Relaxed point defects in Ca3Ta4O12F2 (R-3m)

Each is one defect in a periodic cell, named by the atoms that it adds and removes. Nearby atoms may have rearranged, and its site needn't be the most stable one. Unless it was free, the lattice is the bulk crystal's, which may come from another functional.

Ca in place of one O atom (Ca13F8O47Ta16, charge +4), loosely relaxed in r2SCAN:
84
Lattice="0 8.5698 5.9366 7.4216 -4.2849 5.9366 7.4216 4.2849 -5.9366" pbc="T T T"
F 7.434 4.401 -3.462
Ca 7.454 2.254 -2.925
O 5.154 3.036 -1.965
O 9.724 3.049 -1.964
O 7.121 7.242 -1.703
O 8.793 5.226 -0.558
O 7.417 2.885 -0.524
O 5.913 5.241 -0.386
Ta 3.813 0.051 -0.071
Ta 9.266 3.409 -0.082
Ta 1.861 3.213 0.048
Ta 5.572 3.297 -0.026
Ca 3.675 6.396 0.043
Ta 7.47 6.472 0.038
Ta 5.596 9.42 0.007
Ta 10.903 0.253 0.085
O 12.488 1.321 0.443
O 2.418 1.396 0.43
O 5.114 1.435 0.401
O 9.524 1.415 0.379
O 11.131 3.744 0.378
O 8.751 7.86 0.449
O 7.378 10.165 0.404
O 3.707 3.897 0.466
O 5.894 7.731 0.739
O 4.968 10.424 1.489
O 3.799 -0.47 1.859
O 6.068 3.455 1.877
O 13.338 3.511 1.944
O 8.915 3.565 1.861
O 9.696 9.932 1.917
O 10.976 -0.225 2.013
O 1.355 3.442 1.969
O 7.47 6.016 1.953
F 3.703 6.426 2.334
F 11.101 6.487 2.335
F 7.431 -0.025 2.418
Ca 2.006 0.982 2.772
Ca 5.604 1.129 2.802
Ca 12.943 1.111 2.839
Ca 9.281 7.604 2.825
Ta 11.09 -2.027 2.929
Ca 11.09 4.365 2.874
Ta 3.769 -2.131 2.954
Ca 9.206 1.111 2.978
Ta 7.459 4.312 2.964
Ca 7.446 -2.14 3.055
Ca 1.834 7.573 3.069
Ca 3.636 4.285 3.19
Ca 5.663 7.375 3.164
F 7.417 8.662 3.447
F 3.752 2.127 3.466
F 11.099 2.199 3.683
O 3.889 9.112 3.926
O 5.192 -1.313 4.018
O 9.664 -1.295 4.042
O 7.505 2.633 3.988
O 5.954 5.125 3.982
O 1.461 5.187 3.999
O 8.901 5.153 4.031
O 13.339 5.431 4.029
O 11.147 9.073 4.073
O 11.184 4.586 5.444
O 7.44 -1.568 5.547
O 6.121 0.795 5.516
O 8.937 0.87 5.511
O 3.712 4.894 5.521
O 2.364 7.308 5.454
O 5.157 7.252 5.485
O 10.146 7.103 5.602
Ta 5.594 -1.035 5.924
Ta 7.454 2.152 5.901
Ta 5.587 5.372 5.921
Ta 1.842 5.474 5.931
Ta 9.312 5.341 5.951
O 6.107 3.515 6.299
O 7.49 5.863 6.296
O 8.964 3.427 6.387
O 7.399 1.755 7.846
O 5.185 5.569 7.845
O 9.653 5.582 7.907
Ca 5.602 3.229 8.614
Ta 7.373 0.109 8.906
F 7.354 4.278 9.471

Ca in place of one O atom (Ca13F8O47Ta16, charge -2), loosely relaxed in r2SCAN:
84
Lattice="0 8.5698 5.9366 7.4216 -4.2849 5.9366 7.4216 4.2849 -5.9366" pbc="T T T"
F 7.476 4.388 -3.506
Ca 7.413 2.229 -2.973
Ta 11.175 2.193 -2.876
Ta 7.41 8.592 -2.901
O 5.228 2.94 -2.083
O 9.81 3.245 -1.875
O 7.585 7.012 -1.77
O 7.477 2.786 -0.553
O 5.912 5.236 -0.528
Ta 5.634 3.258 -0.158
Ta 1.961 3.257 -0.088
O 8.704 5.125 -0.119
Ca 3.756 6.471 0.018
Ta 13.056 3.111 0.089
Ta 9.361 3.18 0.058
Ta 7.409 6.5 0.111
Ta 9.152 9.75 0.133
O 5.108 1.423 0.3
O 3.781 3.92 0.319
O 12.546 1.24 0.442
O 2.427 1.424 0.406
O 9.771 1.364 0.387
O 11.196 3.729 0.542
O 5.822 7.776 0.586
O 8.695 7.883 0.629
O 7.27 10.181 0.576
O 3.803 -0.407 1.845
O 6.096 3.428 1.781
O 1.471 3.518 1.897
O 13.464 3.2 2.023
O 8.879 3.381 2
O 9.608 10.095 2.02
O 10.953 -0.272 2.052
O 7.285 6.009 2.057
F 3.655 6.368 2.342
F 7.374 0.024 2.364
F 11.06 6.495 2.393
Ca 5.55 1.195 2.63
Ca 12.924 0.98 2.849
Ca 1.951 1.13 2.753
Ca 9.246 1.053 2.92
Ca 11.21 4.343 2.896
Ta 7.438 4.286 3.036
Ca 5.57 7.486 3.034
Ca 7.452 -2.075 3.128
Ca 9.255 7.559 3.093
Ca 3.572 4.343 3.401
F 3.761 2.159 3.523
F 7.37 8.653 3.523
F 11.129 2.157 3.665
O 13.323 5.126 3.795
O 3.806 9.043 3.883
O 9.586 -1.194 3.995
O 5.834 4.988 4.044
O 5.193 -1.219 4.091
O 7.315 2.599 4.079
O 1.433 5.135 4.141
O 8.824 5.099 4.073
O 11.091 9.138 4.053
O 11.148 4.643 5.236
O 12.524 7.184 5.157
O 5.116 7.225 5.442
O 9.678 7.262 5.396
O 7.465 -1.588 5.532
O 8.984 0.961 5.498
O 2.279 7.319 5.477
O 3.635 4.923 5.683
Ta 3.756 8.581 5.809
O 6.201 0.74 5.861
Ta 7.474 2.154 6.018
Ta 5.65 5.374 6.007
Ta 11.217 8.33 6.034
Ta 9.505 5.396 6.07
Ta 12.679 5.523 6.25
O 7.457 5.833 6.298
O 9.027 3.467 6.444
O 6.1 3.498 6.466
O 5.196 5.698 7.899
O 7.62 1.776 7.958
O 9.425 5.687 8.019
Ta 11.269 6.361 8.473
Ca 5.622 3.099 8.865
Ca 9.245 3.343 8.975
F 7.359 4.322 9.518

Ca in place of one O atom (Ca13F8O47Ta16, charge -4), loosely relaxed in r2SCAN:
84
Lattice="0 8.5698 5.9366 7.4216 -4.2849 5.9366 7.4216 4.2849 -5.9366" pbc="T T T"
F 7.489 4.335 -3.511
Ca 7.359 2.176 -2.987
Ta 11.151 2.201 -2.861
O 5.214 2.907 -2.012
O 9.769 3.202 -1.831
O 7.523 6.947 -1.807
O 7.445 2.752 -0.473
O 5.887 5.2 -0.504
Ta 5.589 3.214 -0.161
O 8.67 5.089 -0.098
Ta 13.027 3.114 0.069
Ta 9.334 3.16 0.099
Ta 7.349 6.471 0.094
Ta 9.198 9.706 0.144
O 2.384 1.405 0.336
O 12.557 1.307 0.428
O 5.094 1.391 0.388
O 3.734 3.89 0.401
O 9.745 1.317 0.452
O 5.803 7.76 0.536
O 11.159 3.734 0.57
O 8.68 7.833 0.606
O 7.315 10.164 0.565
O 3.73 -0.4 1.856
O 1.477 3.441 1.871
O 5.946 3.457 1.864
O 8.81 3.348 2.016
O 13.471 3.296 2.009
O 7.228 6.003 2.046
O 9.595 10.074 2.047
O 11.225 -0.106 2.191
F 3.669 6.399 2.299
F 11.062 6.521 2.348
F 7.415 0.028 2.386
Ca 1.958 1.106 2.677
Ca 5.544 1.1 2.742
Ca 9.341 1.02 2.891
Ca 13.018 1.089 2.876
Ca 3.759 4.228 2.892
Ca 11.394 4.4 2.884
Ca 7.537 -2.138 2.972
Ta 0.05 4.323 3.042
Ca 9.098 7.344 2.974
Ca 5.514 7.586 3.009
Ca 12.867 7.655 3.026
Ta 7.402 4.268 3.058
Ca 1.801 7.55 3.086
F 3.73 2.129 3.537
F 11.166 2.257 3.646
F 7.375 8.616 3.558
O 13.418 5.21 3.79
O 9.603 -1.209 3.933
O 3.817 9.022 3.913
O 5.137 -1.079 4.081
O 7.262 2.592 4.086
O 1.539 5.032 4.137
O 5.818 4.987 4.092
O 8.742 5.128 4.071
O 11.182 9.183 4.077
O 9.724 7.264 5.14
O 11.13 4.724 5.21
O 12.528 7.239 5.223
O 8.995 0.947 5.436
O 7.449 -1.56 5.467
O 5.131 7.234 5.466
O 2.292 7.263 5.479
Ta 9.334 -1.03 5.784
O 3.693 4.921 5.846
Ta 3.743 8.586 5.785
O 6.199 0.784 5.87
Ca 11.092 2.369 5.917
Ta 7.503 2.191 6.032
Ta 5.645 5.397 6.028
Ta 9.531 5.55 6.13
Ta 11.122 8.246 6.134
Ta 12.703 5.549 6.252
O 9.025 3.47 6.351
O 7.486 5.934 6.399
O 6.159 3.543 6.541
O 7.769 1.704 7.92
O 5.243 5.734 7.956
O 9.44 5.364 8.127
Ta 11.21 6.398 8.373
F 7.342 4.297 9.573

Ca in place of one O atom (Ca13F8O47Ta16, charge +3, atomic moments summing to 0.4 μB), loosely relaxed in r2SCAN:
84
Lattice="0 8.5698 5.9366 7.4216 -4.2849 5.9366 7.4216 4.2849 -5.9366" pbc="T T T"
F 7.41 4.299 -3.513
Ca 9.254 5.376 -2.955
O 5.145 2.969 -1.924
O 9.66 2.987 -1.918
O 7.489 6.906 -1.91
O 6.006 5.116 -0.493
O 7.335 2.487 -0.38
O 8.707 4.996 -0.404
Ta 9.258 3.169 0.024
Ta 12.971 3.217 0.048
Ta 5.574 3.345 -0.04
Ta 7.452 6.45 -0.009
Ta 5.57 9.639 -0.005
Ta 9.273 9.606 -0.01
O 9.608 1.235 0.4
O 2.374 1.366 0.421
O 12.46 1.353 0.432
O 3.715 3.689 0.421
O 6.058 7.774 0.44
O 7.43 10.151 0.44
O 11.073 3.667 0.468
O 8.848 7.748 0.475
O 11.15 -0.483 1.89
O 3.757 -0.401 1.903
O 5.936 3.376 1.904
O 8.808 3.381 1.936
O 1.434 3.457 1.902
O 7.381 5.936 1.912
O 5.168 9.871 1.921
O 9.683 9.924 1.912
O 13.378 3.415 1.963
F 7.355 0.039 2.284
F 3.692 6.43 2.423
F 11.17 6.406 2.433
Ca 5.55 7.506 2.827
Ca 7.408 10.723 2.828
Ca 12.935 1.051 2.87
Ca 9.325 7.472 2.857
Ta 3.707 -2.093 2.967
Ta 11.113 -2.131 2.967
Ta 0.003 4.283 2.971
Ca 3.682 4.294 2.983
Ta 7.377 4.264 2.967
Ca 11.133 4.272 2.998
Ca 13 7.506 2.998
Ca 7.357 -2.121 3.134
Ca 9.226 1.117 3.134
Ca 5.523 1.096 3.28
F 11.119 2.128 3.512
F 3.652 2.175 3.589
F 7.448 8.555 3.632
O 9.631 -1.275 3.98
O 5.144 -1.231 4.042
O 7.348 2.588 4.042
O 1.474 5.061 4.027
O 5.955 5.14 4.019
O 8.851 5.077 3.995
O 13.407 5.115 4.018
O 3.713 9.057 4.013
O 11.161 9.078 3.994
O 2.283 7.24 5.444
O 9.647 7.286 5.427
O 7.393 -1.577 5.512
O 8.774 0.814 5.511
O 11.126 4.865 5.479
O 3.738 4.961 5.533
O 12.482 7.215 5.479
O 5.994 0.825 5.6
O 5.224 7.402 5.558
Ta 9.274 -1.069 5.935
Ta 9.296 5.347 5.905
Ta 3.601 8.499 5.897
Ca 7.557 8.492 5.927
Ta 11.151 8.559 5.905
Ta 7.41 2.156 5.984
Ta 5.597 5.396 5.961
O 7.446 6.061 6.339
O 8.769 3.531 6.369
O 6.072 3.575 6.404
O 9.705 5.582 7.827
O 7.442 1.704 7.899
O 5.187 5.679 7.873
Ca 9.267 3.269 8.806
F 7.428 4.304 9.449

Ca in place of one O atom (Ca13F8O47Ta16, charge +1, atomic moments summing to 0.6 μB), loosely relaxed in r2SCAN:
84
Lattice="0 8.5698 5.9366 7.4216 -4.2849 5.9366 7.4216 4.2849 -5.9366" pbc="T T T"
F 7.462 4.34 -3.608
Ta 3.804 2.09 -2.722
O 5.294 3.258 -2.106
O 9.623 2.959 -1.962
O 7.371 6.904 -1.93
O 8.7 4.995 -0.458
O 7.31 2.423 -0.42
O 6.01 5.052 -0.394
Ta 3.725 0.113 -0.12
Ta 5.477 3.147 -0.12
Ta 1.857 3.214 0.033
Ta 9.241 3.186 -0.009
Ta 12.971 3.209 0.027
Ta 7.376 6.396 -0.023
Ta 11.122 -0.027 0.084
Ta 5.569 9.64 0.08
O 11.06 3.663 0.344
O 9.588 1.251 0.448
O 8.788 7.782 0.367
O 2.332 1.361 0.512
O 12.451 1.365 0.497
O 3.698 3.728 0.513
O 6.021 7.767 0.481
O 7.417 10.186 0.482
O 3.755 -0.461 1.857
O 11.062 -0.523 1.941
O 5.988 3.408 1.858
O 8.854 3.444 1.906
O 1.404 3.474 1.935
O 13.34 3.497 1.937
O 7.478 5.97 1.922
O 9.703 9.823 1.921
O 5.209 9.848 2.037
F 7.403 0.013 2.264
F 3.683 6.365 2.329
F 11.156 6.414 2.453
Ca 9.27 7.504 2.701
Ca 1.905 1.038 2.894
Ca 13.024 1.125 2.919
Ca 3.764 4.259 2.894
Ca 5.505 7.479 2.85
Ca 7.409 10.776 2.851
Ta 3.717 -2.107 2.952
Ta 7.394 4.263 2.952
Ta 14.805 4.307 2.994
Ca 7.496 -2.154 3.076
Ca 9.325 1.013 3.077
Ca 11.039 4.31 3.138
Ca 12.92 7.567 3.138
Ca 5.575 1.067 3.233
F 11.137 2.146 3.521
F 3.701 2.149 3.555
F 7.445 8.557 3.601
O 3.537 8.783 3.829
O 9.624 -1.271 4.02
O 5.174 -1.249 4.008
O 7.38 2.572 4.008
O 1.417 5.163 4.007
O 5.96 5.185 3.975
O 8.847 5.028 4.064
O 13.39 5.125 4.094
O 11.202 9.106 4.064
O 9.63 7.295 5.444
O 7.4 -1.587 5.527
O 8.785 0.813 5.527
O 11.119 4.875 5.549
O 3.735 4.968 5.479
O 12.47 7.216 5.548
O 2.341 7.267 5.541
O 5.267 7.455 5.516
O 6.01 0.815 5.553
Ta 1.86 5.412 5.913
Ta 5.574 5.402 5.928
Ca 7.56 8.491 5.891
Ta 7.417 2.16 5.964
Ta 9.296 5.38 6.021
O 6.068 3.587 6.281
O 8.753 3.533 6.434
O 7.422 6.069 6.386
O 5.156 5.608 7.843
O 7.352 1.696 7.873
O 9.696 5.68 7.878
Ca 9.248 3.155 8.855
F 7.421 4.281 9.458

Ca in place of one O atom (Ca13F8O47Ta16, charge -1, atomic moments summing to 0.7 μB), loosely relaxed in r2SCAN:
84
Lattice="0 8.5698 5.9366 7.4216 -4.2849 5.9366 7.4216 4.2849 -5.9366" pbc="T T T"
F 7.472 4.364 -3.524
Ca 7.453 2.218 -2.931
Ta 7.404 8.597 -2.902
O 5.226 2.939 -2.071
O 9.78 3.211 -1.876
O 7.569 6.993 -1.792
O 7.464 2.788 -0.529
O 5.911 5.237 -0.513
Ta 5.619 3.26 -0.136
O 8.717 5.123 -0.141
Ca 3.731 6.446 0.018
Ta 13.046 3.141 0.07
Ta 9.35 3.194 0.062
Ta 7.419 6.484 0.095
Ta 9.174 9.747 0.118
O 5.099 1.426 0.323
O 3.766 3.925 0.319
O 12.529 1.277 0.423
O 2.415 1.426 0.391
O 9.769 1.356 0.396
O 11.179 3.737 0.534
O 5.825 7.789 0.583
O 8.696 7.879 0.599
O 7.279 10.177 0.562
O 3.778 -0.408 1.85
O 6.073 3.443 1.799
O 1.457 3.516 1.887
O 11.046 -0.292 2.021
O 13.443 3.252 2.014
O 8.872 3.381 1.998
O 7.305 6.009 2.043
O 9.619 10.07 2.009
F 3.666 6.38 2.336
F 7.387 0.021 2.365
F 11.083 6.484 2.418
Ca 1.928 1.15 2.744
Ca 5.559 1.185 2.671
Ca 12.951 1.011 2.84
Ca 9.271 1.033 2.901
Ca 11.217 4.335 2.909
Ta 3.746 -2.074 3.046
Ta 7.429 4.284 3.03
Ca 13.046 7.391 2.967
Ca 9.249 7.542 3.041
Ca 7.46 -2.085 3.106
Ca 5.598 7.444 3.08
Ca 3.588 4.338 3.373
F 3.75 2.156 3.515
F 7.387 8.639 3.531
F 11.135 2.151 3.665
O 13.339 5.127 3.875
O 3.82 9.039 3.884
O 9.612 -1.2 3.977
O 5.848 5.026 4.047
O 5.176 -1.195 4.076
O 7.3 2.612 4.077
O 1.444 5.135 4.126
O 8.827 5.095 4.076
O 11.095 9.143 4.061
O 11.139 4.628 5.291
O 12.548 7.216 5.25
O 9.67 7.267 5.368
O 7.457 -1.571 5.507
O 8.969 0.957 5.486
O 5.114 7.233 5.463
O 2.286 7.314 5.474
O 3.647 4.918 5.67
Ta 9.362 -1.025 5.84
O 6.178 0.761 5.822
Ta 3.752 8.587 5.828
Ta 7.464 2.162 6.01
Ta 5.636 5.372 6.016
Ta 9.469 5.411 6.047
Ta 11.176 8.38 5.993
Ta 12.731 5.479 6.244
O 7.464 5.838 6.308
O 9.005 3.464 6.432
O 6.093 3.509 6.469
O 5.194 5.701 7.906
O 7.581 1.768 7.955
O 9.468 5.63 8.009
Ta 11.267 6.351 8.545
Ca 9.232 3.307 8.977
F 7.367 4.321 9.523

Ca in place of one O atom (Ca13F8O47Ta16, charge -3, atomic moments summing to 0.7 μB), loosely relaxed in r2SCAN:
84
Lattice="0 8.5698 5.9366 7.4216 -4.2849 5.9366 7.4216 4.2849 -5.9366" pbc="T T T"
F 7.486 4.382 -3.495
Ca 7.361 2.209 -3.001
Ta 11.177 2.196 -2.87
Ta 7.418 8.586 -2.911
O 5.228 2.97 -2.086
O 9.84 3.27 -1.857
O 7.599 7.03 -1.744
O 7.484 2.794 -0.57
O 5.925 5.237 -0.508
Ta 5.636 3.261 -0.176
O 8.709 5.13 -0.085
Ca 3.742 6.502 0.025
Ta 13.052 3.08 0.103
Ta 9.36 3.173 0.062
Ta 7.407 6.5 0.127
Ta 9.149 9.76 0.137
O 5.113 1.421 0.288
O 3.778 3.912 0.309
O 12.54 1.233 0.429
O 2.427 1.427 0.393
O 9.758 1.357 0.38
O 11.198 3.722 0.557
O 5.82 7.769 0.591
O 7.278 10.199 0.559
O 8.694 7.89 0.656
O 3.804 -0.389 1.839
O 6.101 3.415 1.774
O 1.463 3.506 1.888
O 13.48 3.161 2.038
O 8.871 3.361 2.005
O 9.6 10.124 2.025
O 10.976 -0.225 2.077
O 7.272 6.012 2.077
F 7.378 0.021 2.357
F 3.664 6.362 2.356
F 11.062 6.492 2.375
Ca 5.55 1.196 2.602
Ca 1.977 1.105 2.714
Ca 12.907 0.955 2.817
Ca 9.254 1.044 2.923
Ca 11.212 4.341 2.901
Ta 7.438 4.28 3.04
Ca 5.562 7.541 3.016
Ca 7.456 -2.076 3.137
Ca 9.253 7.562 3.064
Ca 3.581 4.351 3.432
F 3.764 2.158 3.515
F 7.389 8.65 3.551
F 11.131 2.16 3.671
O 13.315 5.122 3.744
O 3.784 9.036 3.874
O 9.558 -1.18 3.987
O 11.093 9.144 4.044
O 5.2 -1.202 4.094
O 7.3 2.593 4.094
O 5.834 4.956 4.06
O 8.828 5.073 4.073
O 1.44 5.106 4.152
O 12.504 7.178 5.145
O 11.145 4.644 5.228
O 9.63 7.276 5.328
O 5.116 7.227 5.429
O 7.463 -1.598 5.528
O 8.984 0.961 5.498
O 2.277 7.319 5.481
O 3.635 4.918 5.701
Ta 9.379 -1.023 5.84
Ta 3.753 8.581 5.788
O 6.219 0.731 5.919
Ta 7.478 2.16 6.035
Ta 5.656 5.383 6.009
Ta 11.186 8.274 6.048
Ta 9.531 5.435 6.086
Ta 12.679 5.516 6.265
O 7.457 5.842 6.294
O 9.031 3.465 6.448
O 6.103 3.505 6.486
O 5.201 5.723 7.897
O 7.653 1.787 7.977
O 9.395 5.648 8.04
Ta 11.283 6.357 8.43
Ca 5.63 3.079 8.873
Ca 9.252 3.382 8.934
F 7.348 4.32 9.53

Ca in place of one Ta atom (Ca13F8O48Ta15, charge -3), loosely relaxed in r2SCAN:
84
Lattice="0 8.5698 5.9366 7.4216 -4.2849 5.9366 7.4216 4.2849 -5.9366" pbc="T T T"
F 7.422 4.284 -3.476
Ta 3.712 2.143 -2.968
Ca 7.419 2.147 -2.894
Ca 5.569 5.354 -2.896
Ca 9.271 5.357 -2.894
O 5.156 2.975 -1.915
O 9.687 2.975 -1.918
O 7.418 6.901 -1.918
O 7.422 2.703 -0.377
O 6.052 5.074 -0.388
O 8.791 5.075 -0.381
Ta 3.69 -0.001 -0.001
Ta 11.152 0 0
Ta 1.847 3.198 0
Ta 5.574 9.656 0
Ta 5.56 3.21 0.087
Ta 9.285 3.21 0.084
Ta 7.42 6.433 0.084
O 5.074 1.315 0.349
O 8.819 7.803 0.346
O 9.767 1.314 0.359
O 3.677 3.739 0.361
O 11.169 3.738 0.353
O 6.02 7.8 0.361
O 2.309 1.333 0.481
O 12.535 1.332 0.485
O 7.421 10.188 0.48
O 3.687 -0.459 1.936
O 11.159 -0.457 1.939
O 1.445 3.42 1.938
O 13.397 3.421 1.936
O 5.181 9.892 1.937
O 9.662 9.89 1.935
O 5.702 3.288 1.967
O 9.142 3.295 1.964
O 7.425 6.27 1.964
F 7.422 -0.029 2.344
F 3.688 6.439 2.345
F 11.157 6.442 2.344
Ca 5.594 1.116 2.967
Ca 9.25 1.12 2.96
Ca 3.764 4.284 2.968
Ca 7.423 4.284 2.973
Ca 11.074 4.286 2.965
Ca 5.593 7.45 2.965
Ca 9.249 7.447 2.967
F 3.689 2.128 3.588
F 11.154 2.131 3.587
F 7.423 8.595 3.586
O 5.183 -1.324 3.997
O 9.664 -1.32 4
O 7.425 2.29 3.968
O 13.396 5.147 4
O 1.444 5.152 3.996
O 5.696 5.282 3.966
O 9.147 5.282 3.97
O 3.685 9.027 3.997
O 11.156 9.028 4
O 2.308 7.237 5.449
O 7.423 -1.619 5.455
O 12.533 7.236 5.455
O 6.023 0.766 5.583
O 8.825 0.768 5.584
O 3.673 4.83 5.577
O 11.168 4.828 5.582
O 5.075 7.258 5.58
O 9.767 7.257 5.59
Ta 7.423 2.133 5.85
Ta 5.577 -1.09 5.934
Ta 1.844 5.373 5.935
Ta 5.555 5.362 5.85
Ta 9.284 5.359 5.852
O 6.052 3.494 6.301
O 8.789 3.495 6.323
O 7.42 5.865 6.306
O 7.416 1.67 7.851
O 5.156 5.588 7.851
O 9.684 5.595 7.852
Ca 5.571 3.215 8.833
Ca 9.274 3.214 8.834
Ca 7.424 6.422 8.833
Ta 7.421 0 8.903
Ta 3.711 6.426 8.903
F 7.421 4.285 9.412

Ta in place of one F atom (Ca12F7O48Ta17, charge +2), relaxed in r2SCAN:
84
Lattice="0 8.5698 5.9366 7.4216 -4.2849 5.9366 7.4216 4.2849 -5.9366" pbc="T T T"
Ta 3.678 2.109 -2.906
Ca 5.701 5.31 -2.906
Ta 7.411 8.576 -2.912
Ca 9.42 5.353 -2.678
O 5.264 2.901 -1.97
O 9.68 3.013 -1.958
O 7.558 6.839 -1.927
O 6.181 4.976 -0.49
O 7.502 2.553 -0.415
O 8.908 5.032 -0.343
Ta 5.651 3.115 -0.019
Ta 9.327 3.126 0
Ta 7.517 6.403 0.018
Ta 0.393 0.602 0.083
Ta 2.009 3.508 0.054
Ta 5.528 9.497 0.073
Ta 9.246 9.775 0.172
O 13.102 1.1 0.271
O 4.959 1.318 0.372
O 9.976 1.32 0.418
O 11.238 3.606 0.45
O 8.776 7.844 0.432
O 3.82 3.782 0.485
O 6.039 7.651 0.457
O 2.066 1.37 0.643
O 7.315 10.139 0.629
O 11.261 -0.526 1.853
O 6.094 3.324 1.884
O 8.905 3.36 1.939
O 13.554 3.352 1.867
O 7.469 5.918 1.942
O 1.552 3.668 1.979
O 5.005 9.666 1.985
O 3.783 -0.182 2.119
O 9.509 9.677 2.151
F 7.462 0.065 2.425
F 11.086 6.351 2.474
F 3.573 6.495 2.508
Ca 9.469 0.954 2.735
Ca 5.57 7.369 2.86
Ca 12.852 7.568 2.887
Ta 7.438 4.224 2.969
Ca 9.208 7.434 2.972
Ca 5.619 1.139 3.059
Ca 3.58 4.363 3.11
Ca 7.41 10.578 3.072
Ca 11.1 4.243 3.155
F 11.237 2.063 3.46
F 3.794 2.252 3.649
F 7.336 8.457 3.583
O 5.214 -1.339 3.977
O 5.922 5.081 3.975
O 11.259 9.095 3.993
O 9.836 -1.081 4.086
O 7.366 2.65 4.115
O 13.302 4.86 4.096
O 8.868 5.072 4.052
O 1.307 5.291 4.15
O 3.382 9.137 4.175
O 4.981 7.28 5.296
O 3.594 4.899 5.419
O 12.578 7.092 5.392
O 7.607 -1.747 5.503
O 6.152 0.701 5.518
O 9.821 7.225 5.464
O 8.829 0.939 5.649
O 11.05 4.793 5.605
O 1.686 7.639 5.65
Ta 11.261 8.458 5.814
Ta 5.572 -1.1 5.869
Ta 5.445 5.415 5.871
Ta 7.316 2.235 6.027
Ta 9.219 5.395 5.967
Ta 3.651 8.428 6.072
O 5.904 3.52 6.338
O 7.324 5.943 6.272
O 8.67 3.569 6.536
O 5.221 5.577 7.851
O 9.529 5.75 7.907
O 7.254 1.744 7.96
Ta 3.641 6.49 8.68
Ca 7.271 6.482 8.671
Ca 9.135 3.252 8.892
F 7.228 4.373 9.848

Ta in place of one F atom (Ca12F7O48Ta17, charge +4), loosely relaxed in r2SCAN:
84
Lattice="0 8.5698 5.9366 7.4216 -4.2849 5.9366 7.4216 4.2849 -5.9366" pbc="T T T"
Ta 7.103 4.099 -5.505
Ta 3.759 2.173 -2.981
Ta 11.098 2.175 -2.971
Ca 9.2 5.308 -2.953
Ta 7.432 8.521 -2.971
Ca 7.355 2.094 -2.706
Ca 5.492 5.317 -2.705
O 7.35 6.804 -1.951
O 5.193 2.993 -1.879
O 9.571 2.956 -1.947
O 8.803 5.078 -0.442
O 7.394 2.661 -0.344
O 5.995 5.072 -0.341
Ta 11.11 0.006 0.002
Ta 9.255 3.221 -0.005
Ta 7.423 6.389 -0.011
Ta 5.565 9.61 0.002
Ta 5.518 3.177 0.08
O 12.999 1.145 0.431
O 11.137 3.664 0.437
O 8.733 7.814 0.436
O 7.485 10.673 0.433
O 1.282 0.752 0.529
O 4.946 1.335 0.475
O 9.848 1.365 0.453
O 3.63 3.613 0.468
O 6.108 7.84 0.451
O 3.566 -0.457 1.862
O 11.189 -0.412 1.948
O 1.386 3.332 1.857
O 8.865 3.445 1.922
O 13.348 3.498 1.915
O 7.421 5.949 1.921
O 9.71 9.805 1.916
O 5.219 9.888 1.945
O 5.941 3.429 1.984
F 7.399 0.057 2.433
F 3.742 6.39 2.446
F 11.171 6.45 2.45
Ca 11.135 4.281 2.843
Ca 9.267 7.489 2.832
Ca 9.246 1.166 2.899
Ca 3.65 4.233 2.939
Ca 5.646 7.408 2.88
Ca 5.498 1.058 2.962
Ta 7.423 4.28 2.987
F 3.626 2.098 3.488
F 11.091 2.191 3.534
F 7.442 8.506 3.53
O 9.713 -1.336 4.034
O 5.021 -1.174 4.036
O 1.489 4.938 4.038
O 8.9 5.139 4.008
O 7.451 2.638 4.062
O 6.016 5.128 4.06
O 13.504 5.173 4.055
O 3.658 9.118 4.068
O 11.243 9.119 4.063
O 7.391 -1.461 5.305
O 2.419 7.138 5.317
O 8.857 0.862 5.482
O 11.208 4.922 5.501
O 5.174 7.239 5.465
O 9.875 7.241 5.504
O 6.06 0.848 5.568
O 3.765 4.824 5.563
O 12.732 7.348 5.557
Ta 5.585 -0.956 5.914
Ta 9.183 -0.907 5.856
Ta 1.969 5.311 5.915
Ta 9.293 5.36 5.911
Ta 3.808 8.4 5.865
Ta 7.44 2.218 5.987
Ta 5.645 5.334 5.982
O 8.854 3.52 6.382
O 7.477 5.908 6.375
O 6.086 3.515 6.486
O 9.746 5.628 7.83
O 5.175 5.715 7.849
O 7.53 1.63 7.857
Ca 9.361 3.279 8.839
Ca 7.519 6.481 8.829
Ca 5.59 3.224 8.919
F 7.461 4.317 9.414
